Relaxed surfaces of TiAlRuRh (F-43m)

Miller indices refer to the conventional cell with roughly a = 6.0 Å. A slab's termination, or an adsorbate's site, needn't be the most stable one. Unless it was free, the lattice is the bulk crystal's, which may come from another functional.

A (110) slab (7 Al, 7 Rh, 7 Ru and 7 Ti atoms), relaxed in r2SCAN:
28
Lattice="4.2764 0 0 0 6.0477 0 0 0 27.5291" pbc="T T F"
Al 0 6.039 7.259
Ti 0 3.012 7.386
Rh 2.138 4.566 7.45
Ru 2.138 1.473 7.453
Ti 2.138 0.006 9.451
Rh 0 1.518 9.497
Al 2.138 3.023 9.482
Ru 0 4.533 9.483
Al 0 0 11.629
Ru 2.138 1.515 11.633
Ti 0 3.029 11.621
Rh 2.138 4.538 11.628
Ti 2.138 0.005 13.765
Rh 0 1.517 13.765
Al 2.138 3.029 13.765
Ru 0 4.541 13.765
Al 0 0 15.901
Ru 2.138 1.515 15.896
Ti 0 3.029 15.908
Rh 2.138 4.538 15.901
Rh 0 1.518 18.032
Al 2.138 3.023 18.048
Ru 0 4.533 18.047
Ti 2.138 0.006 18.078
Ru 2.138 1.473 20.076
Ti 0 3.012 20.143
Rh 2.138 4.566 20.079
Al 0 6.039 20.27

A (331) slab (8 Al, 8 Rh, 8 Ru and 8 Ti atoms), relaxed in r2SCAN with the first 12 atoms held:
32
Lattice="4.2764 0 0 2.1382 9.3201 0 0 0 25.4526" pbc="T T F"
Al 4.276 6.867 10.819
Rh 2.138 5.396 11.165
Ti 4.276 3.924 11.512
Ru 2.138 2.453 11.859
Al 4.276 0.981 12.206
Rh 4.276 8.83 12.553
Ti 2.138 7.358 12.9
Ru 4.276 5.886 13.247
Al 2.138 4.415 13.593
Rh 4.276 2.943 13.94
Ti 2.138 1.472 14.287
Ru 0 0 14.634
Ti 4.276 2.882 7.544
Ru 2.138 1.435 7.841
Al 2.138 9.24 7.963
Rh 4.276 7.863 8.463
Ti 2.138 6.354 8.72
Ru 4.276 4.872 9.114
Al 2.138 3.474 9.364
Rh 4.276 1.959 9.802
Ti 2.138 0.47 10.109
Ru 2.138 8.324 10.465
Al 4.276 7.853 14.983
Rh 2.138 6.4 15.307
Ti 4.276 4.884 15.708
Ru 2.138 3.407 15.998
Al 4.276 1.963 16.431
Rh 2.138 0.51 16.609
Ti 2.138 8.328 16.991
Ru 4.276 6.852 17.317
Al 2.138 5.394 17.733
Rh 4.276 4.03 17.904

A (111) slab (8 Al, 8 Rh, 8 Ru and 8 Ti atoms), relaxed in r2SCAN with the first 14 atoms held:
32
Lattice="4.2764 0 0 0 7.4069 0 0 0 28.6666" pbc="T T F"
Ti 2.138 1.234 11.715
Ti 0 4.938 11.715
Ru 0 0 12.587
Ru 2.138 3.703 12.587
Al 0 2.469 13.46
Al 2.138 6.172 13.46
Rh 2.138 1.234 14.333
Rh 0 4.938 14.333
Ti 0 0 15.206
Ti 2.138 3.703 15.206
Ru 0 2.469 16.079
Ru 2.138 6.172 16.079
Al 2.138 1.234 16.952
Al 0 4.938 16.952
Rh 0 7.406 7.593
Ti 0 2.55 8.304
Ti 2.138 6.126 8.274
Ru 2.138 1.244 9.102
Ru 0 4.928 9.137
Al 2.138 3.698 9.868
Al 0 0.005 10.016
Rh 0 2.48 10.829
Rh 2.138 6.163 10.837
Rh 0 0.003 17.784
Rh 2.138 3.701 17.775
Ti 2.138 6.156 18.697
Ti 0 2.496 18.812
Ru 2.138 1.244 19.527
Ru 0 4.941 19.549
Al 0 0.079 20.45
Al 2.138 3.682 20.386
Rh 2.138 6.176 21.028

A (100) slab (10 Al, 10 Rh, 10 Ru and 10 Ti atoms), relaxed in r2SCAN:
40
Lattice="6.0477 0 0 0 6.0477 0 0 0 29.8193" pbc="T T F"
Rh 4.536 1.512 7.573
Ru 4.536 4.536 7.592
Ti 3.077 3.073 8.831
Ti 5.994 5.998 8.831
Al 0.031 3.029 8.86
Al 2.993 6.043 8.86
Rh 1.512 1.512 10.329
Ru 1.512 4.536 10.341
Ru 4.536 1.512 10.375
Rh 4.536 4.536 10.395
Al 0.024 0.006 11.884
Ti 3.019 0.01 11.879
Ti 0.005 3.014 11.879
Al 3 3.018 11.884
Ru 1.512 1.512 13.402
Rh 4.536 1.512 13.393
Rh 1.512 4.536 13.398
Ru 4.536 4.536 13.392
Al 3.024 0 14.91
Ti 6.043 0 14.91
Al 0 3.024 14.91
Ti 3.029 3.024 14.91
Rh 1.512 1.512 16.421
Ru 4.536 1.512 16.427
Ru 1.512 4.536 16.418
Rh 4.536 4.536 16.426
Ti 0.005 3.033 17.94
Al 3 3.03 17.936
Al 0.024 6.042 17.936
Ti 3.019 6.038 17.94
Rh 4.536 1.512 19.424
Ru 4.536 4.536 19.445
Ru 1.512 1.512 19.479
Rh 1.512 4.536 19.491
Al 2.993 0.005 20.959
Ti 5.994 0.049 20.989
Al 0.031 3.019 20.959
Ti 3.077 2.975 20.989
Ru 4.536 1.512 22.227
Rh 4.536 4.536 22.247
